Relaxed surfaces of Sc4GeTe3 (Cmmm)

Miller indices refer to the conventional cell with roughly a = 8.3 Å, b = 11.6 Å, c = 4.1 Å. A slab's termination, or an adsorbate's site, needn't be the most stable one. Unless it was free, the lattice is the bulk crystal's, which may come from another functional.

A (201) slab (4 Ge, 16 Sc and 12 Te atoms), relaxed in r2SCAN:
32
Lattice="8.2144 0 0 -0.0059 8.2144 0 0 0 23.9502" pbc="T T F"
Te 5.11 1.001 7.341
Te 0.997 5.111 7.341
Te 1.004 1.005 7.513
Ge 5.125 5.129 7.567
Sc 6.995 3.211 7.842
Sc 3.206 6.998 7.842
Sc 7.011 7.016 7.842
Sc 3.193 3.195 7.974
Sc 4.99 4.993 10.315
Sc 5 1.223 10.353
Sc 1.22 5.001 10.353
Sc 1.169 1.17 10.587
Ge 3.075 3.078 10.613
Te 7.214 3.109 10.648
Te 3.104 7.217 10.648
Te 7.202 7.207 10.63
Ge 1.088 1.089 13.337
Te 5.164 1.058 13.302
Te 1.054 5.165 13.302
Te 5.17 5.174 13.321
Sc 2.994 2.997 13.364
Sc 7.378 2.944 13.597
Sc 2.938 7.38 13.597
Sc 7.383 7.388 13.635
Sc 0.971 0.972 15.976
Sc 5.383 0.955 16.108
Sc 0.951 5.384 16.108
Sc 5.361 5.365 16.108
Te 3.16 3.162 16.437
Ge 7.247 7.253 16.383
Te 7.268 3.166 16.609
Te 3.161 7.271 16.609

A (201) slab with Sc4Te6 beyond the crystal's formula (6 Ge, 28 Sc and 24 Te atoms), relaxed in r2SCAN:
58
Lattice="8.2144 0 0 0.0118 16.4289 0 0 0 23.9502" pbc="T T F"
Te 1.793 11.252 7.323
Te 0.987 3.07 7.376
Te 5.128 7.137 7.43
Te 5.144 15.43 7.438
Te 0.925 6.93 7.508
Ge 5.087 3.053 7.594
Te 0.992 15.604 7.556
Sc 3.191 1.173 7.833
Sc 6.979 1.201 7.848
Sc 6.956 4.937 7.832
Sc 2.9 8.744 7.915
Sc 3.179 5.008 7.976
Sc 2.958 13.71 8.018
Sc 4.988 3.208 10.343
Te 7.188 9.27 10.276
Sc 1.26 11.443 10.257
Sc 1.205 3.223 10.387
Sc 5.013 7.016 10.447
Te 7.216 13.281 10.428
Sc 5.065 15.229 10.424
Te 3.092 0.999 10.644
Te 7.212 1.021 10.633
Ge 3.084 5.131 10.622
Te 7.197 5.1 10.63
Sc 1.155 7.036 10.56
Ge 3.15 13.33 10.614
Sc 1.146 15.255 10.623
Te 3.136 9.233 10.691
Sc 5.083 11.423 10.865
Sc 7.313 9.054 13.086
Te 1.077 3.049 13.306
Te 5.172 3.027 13.317
Sc 3.036 5.221 13.327
Ge 1.031 7.146 13.336
Te 1.046 11.243 13.259
Ge 1.098 15.345 13.328
Te 5.199 15.377 13.32
Sc 3.027 13.441 13.39
Sc 7.331 5.247 13.526
Te 5.18 7.196 13.522
Sc 7.383 13.46 13.503
Sc 2.964 0.824 13.563
Sc 7.397 0.839 13.608
Sc 2.922 9.034 13.693
Te 5.208 11.206 13.674
Sc 1.224 6.766 15.932
Sc 1.281 11.732 16.035
Sc 1.003 15.468 15.974
Sc 5.405 2.846 16.102
Sc 0.979 2.875 16.118
Sc 5.44 15.539 16.118
Ge 7.297 0.995 16.356
Te 3.189 4.873 16.394
Te 3.257 13.546 16.442
Te 7.252 5.047 16.512
Te 7.269 13.34 16.52
Te 3.182 0.978 16.574
Te 2.388 9.224 16.627

A (201) slab with Sc4Te6 beyond the crystal's formula (6 Ge, 28 Sc and 24 Te atoms), relaxed in r2SCAN:
58
Lattice="8.2144 0 0 0.0118 16.4289 0 0 0 26.5116" pbc="T T F"
Te 5.18 6.603 7.104
Te 1.048 3.101 7.255
Te 1.111 7.407 7.401
Sc 7.592 5.326 7.666
Sc 2.832 5.251 7.803
Te 3.108 0.909 10.136
Sc 5.011 7.033 10.054
Sc 1.195 3.132 10.227
Te 3.137 9.303 10.184
Te 7.217 13.358 10.177
Te 7.166 0.957 10.309
Te 7.2 9.305 10.271
Ge 3.11 5.082 10.411
Te 7.185 5.067 10.429
Sc 1.159 7.124 10.406
Ge 3.114 13.343 10.406
Sc 4.982 3.09 10.504
Sc 1.209 11.462 10.484
Sc 5.014 11.469 10.503
Sc 5.021 15.217 10.671
Sc 1.167 15.252 10.759
Te 5.181 7.149 13.021
Ge 1.095 7.15 13.118
Sc 2.955 0.812 13.157
Sc 2.984 5.231 13.164
Sc 2.979 9.051 13.226
Sc 2.99 13.45 13.228
Sc 7.378 0.84 13.347
Te 1.074 3.036 13.256
Te 5.181 3.036 13.256
Sc 7.384 9.051 13.284
Te 1.08 11.25 13.256
Te 5.187 11.25 13.256
Sc 7.394 13.449 13.285
Sc 7.407 5.259 13.355
Ge 1.064 15.35 13.394
Te 5.193 15.351 13.491
Sc 0.992 7.249 15.753
Sc 5.353 7.283 15.841
Sc 5.38 2.982 16.007
Sc 0.95 11.038 16.027
Sc 5.36 11.031 16.008
Te 3.177 1.004 16.082
Ge 7.252 0.989 16.1
Ge 7.26 9.158 16.105
Sc 1 15.376 16.105
Te 3.195 5.115 16.202
Te 3.174 13.196 16.241
Sc 0.952 2.939 16.284
Te 3.157 9.142 16.335
Te 7.236 13.197 16.328
Te 7.254 5.162 16.376
Sc 5.362 15.467 16.457
Sc 7.53 0.821 18.708
Sc 2.77 0.746 18.845
Te 1.048 15.093 19.11
Te 1.099 2.971 19.256
Te 5.194 15.897 19.407

A (201) slab with Sc6Te6 beyond the crystal's formula (6 Ge, 30 Sc and 24 Te atoms), relaxed in r2SCAN:
60
Lattice="8.2144 0 0 0.0118 16.4289 0 0 0 23.9502" pbc="T T F"
Te 1.128 3.033 7.348
Te 5.103 7.205 7.413
Te 1.023 11.355 7.379
Te 5.199 15.493 7.415
Te 1.056 7.387 7.528
Ge 5.151 11.31 7.585
Te 1.093 15.335 7.562
Sc 3.224 9.425 7.821
Sc 7.011 9.402 7.826
Sc 7.352 0.969 7.908
Sc 7.008 13.219 7.868
Sc 3.118 1 7.956
Sc 2.944 5.295 7.954
Sc 3.269 13.251 8.004
Sc 1.21 3.238 10.331
Sc 5.013 11.446 10.347
Sc 4.991 3.195 10.374
Te 7.188 5.082 10.396
Sc 5.033 7.01 10.368
Sc 1.238 11.457 10.382
Ge 3.1 5.145 10.548
Sc 5.026 15.233 10.505
Sc 1.124 7.044 10.579
Te 3.105 9.225 10.634
Te 7.214 9.244 10.614
Ge 3.111 13.354 10.644
Te 3.11 1.002 10.722
Te 7.214 0.997 10.66
Te 7.233 13.334 10.669
Sc 1.202 15.267 10.658
Te 1.06 3.046 13.228
Te 5.17 3.051 13.29
Sc 2.979 5.21 13.293
Ge 1.071 7.123 13.307
Te 5.163 7.143 13.281
Te 5.182 11.232 13.336
Te 1.077 11.251 13.316
Sc 7.37 5.244 13.445
Sc 3.058 13.433 13.372
Ge 1.081 15.331 13.402
Sc 2.96 0.809 13.619
Sc 7.393 0.853 13.576
Sc 2.944 9.02 13.568
Sc 7.383 9.03 13.603
Sc 7.363 13.466 13.582
Te 5.208 15.394 13.554
Sc 0.912 7.225 15.947
Sc 1.052 3.048 15.994
Sc 5.033 3.079 16.042
Sc 1.238 15.182 15.996
Sc 5.388 7.258 16.082
Sc 0.957 11.052 16.129
Sc 5.385 11.075 16.124
Te 3.089 5.141 16.388
Ge 7.245 9.166 16.366
Te 3.125 13.089 16.422
Te 7.197 4.984 16.535
Te 7.294 13.271 16.537
Te 3.042 1.015 16.602
Te 3.158 9.121 16.571

A (201) slab with Sc6Te6 beyond the crystal's formula (6 Ge, 30 Sc and 24 Te atoms), relaxed in r2SCAN:
60
Lattice="11.6128 0 0 0 11.6212 0 0 0 23.9502" pbc="T T F"
Te 10.172 2.958 7.343
Te 4.307 3.007 7.436
Te 4.364 8.71 7.374
Te 10.14 8.708 7.405
Te 7.302 5.804 7.542
Ge 7.263 0.036 7.578
Te 1.441 0.123 7.569
Sc 9.97 0.005 7.828
Sc 7.238 2.701 7.848
Sc 7.247 8.992 7.799
Sc 4.484 5.882 7.907
Sc 4.497 0.039 7.958
Sc 1.424 2.952 7.955
Sc 10.189 5.829 8.022
Sc 7.064 0.017 10.335
Sc 4.366 8.973 10.332
Sc 10.212 3.139 10.377
Sc 1.244 5.785 10.371
Sc 10.214 8.518 10.374
Te 1.485 8.685 10.411
Sc 4.403 2.709 10.506
Ge 4.358 0.026 10.603
Te 10.183 0.016 10.62
Sc 7.454 5.812 10.626
Ge 10.168 5.828 10.612
Te 7.287 8.724 10.616
Sc 1.643 11.596 10.591
Te 1.499 2.895 10.726
Te 7.306 2.911 10.654
Te 4.384 5.811 10.656
Te 4.392 8.727 13.224
Te 10.216 2.897 13.334
Te 1.507 5.81 13.294
Ge 7.335 5.793 13.338
Sc 10.05 5.809 13.325
Te 10.198 8.711 13.296
Ge 1.532 11.595 13.348
Te 7.321 11.605 13.33
Sc 4.247 0.025 13.359
Sc 1.488 8.912 13.444
Te 4.406 2.936 13.539
Sc 1.524 2.648 13.618
Sc 7.29 3.104 13.576
Sc 4.646 5.836 13.579
Sc 7.291 8.483 13.574
Sc 10.439 11.604 13.615
Sc 7.315 5.792 15.928
Sc 1.407 5.739 16.043
Sc 4.467 8.669 15.996
Sc 1.393 11.582 15.992
Sc 10.265 8.92 16.102
Sc 7.534 11.617 16.123
Sc 10.256 2.629 16.151
Te 10.201 5.817 16.409
Te 4.45 11.498 16.381
Ge 10.24 11.585 16.372
Te 7.364 2.913 16.545
Te 1.584 8.614 16.515
Te 1.526 2.911 16.576
Te 7.331 8.663 16.607

A (201) slab with GeSc2Te3 beyond the crystal's formula (8 Ge, 30 Sc and 24 Te atoms), relaxed in r2SCAN:
62
Lattice="8.2144 0 0 0.0118 16.4289 0 0 0 23.9502" pbc="T T F"
Te 1.014 3.057 7.439
Te 5.146 7.217 7.435
Te 1.028 11.319 7.373
Te 5.145 15.387 7.438
Te 1.136 7.327 7.543
Te 1.013 15.373 7.543
Ge 5.01 2.994 7.642
Ge 5.16 11.298 7.6
Sc 3.136 1.126 7.806
Sc 6.959 1.246 7.821
Sc 3.239 9.377 7.815
Sc 7.053 9.355 7.819
Sc 7.041 13.2 7.848
Sc 3.168 5.025 7.899
Sc 3.21 13.231 7.983
Sc 5.051 3.189 10.294
Sc 5.027 11.42 10.347
Sc 1.177 3.251 10.381
Sc 5.049 7.024 10.374
Sc 1.203 11.425 10.385
Te 7.219 5.127 10.456
Sc 1.161 7.052 10.547
Sc 5.007 15.216 10.508
Te 3.089 1.008 10.643
Te 7.207 0.991 10.625
Ge 3.11 5.131 10.56
Te 3.115 9.224 10.633
Te 7.224 9.236 10.617
Ge 3.094 13.333 10.628
Sc 1.182 15.248 10.615
Te 7.219 13.329 10.655
Te 1.081 3.039 13.307
Te 5.177 3.057 13.325
Sc 3 5.228 13.335
Ge 1.088 7.143 13.322
Te 5.177 7.148 13.296
Te 5.172 11.241 13.333
Te 1.067 11.252 13.317
Sc 7.389 5.261 13.442
Sc 3.02 13.424 13.403
Ge 1.071 15.346 13.39
Te 5.177 15.35 13.495
Sc 2.993 0.797 13.569
Sc 2.978 9.052 13.565
Sc 7.37 9.056 13.604
Sc 7.347 13.453 13.576
Sc 7.333 0.858 13.656
Sc 0.971 7.246 15.968
Sc 5.426 2.802 16.129
Sc 1.034 2.921 16.144
Sc 5.355 7.276 16.102
Sc 0.943 11.099 16.135
Sc 5.343 11.122 16.131
Sc 1.014 15.451 16.051
Ge 7.374 1.053 16.308
Te 3.169 5.104 16.407
Ge 7.236 9.178 16.35
Te 3.046 13.149 16.407
Te 3.156 0.99 16.511
Te 7.251 5.089 16.513
Te 7.25 13.259 16.515
Te 3.153 9.157 16.577
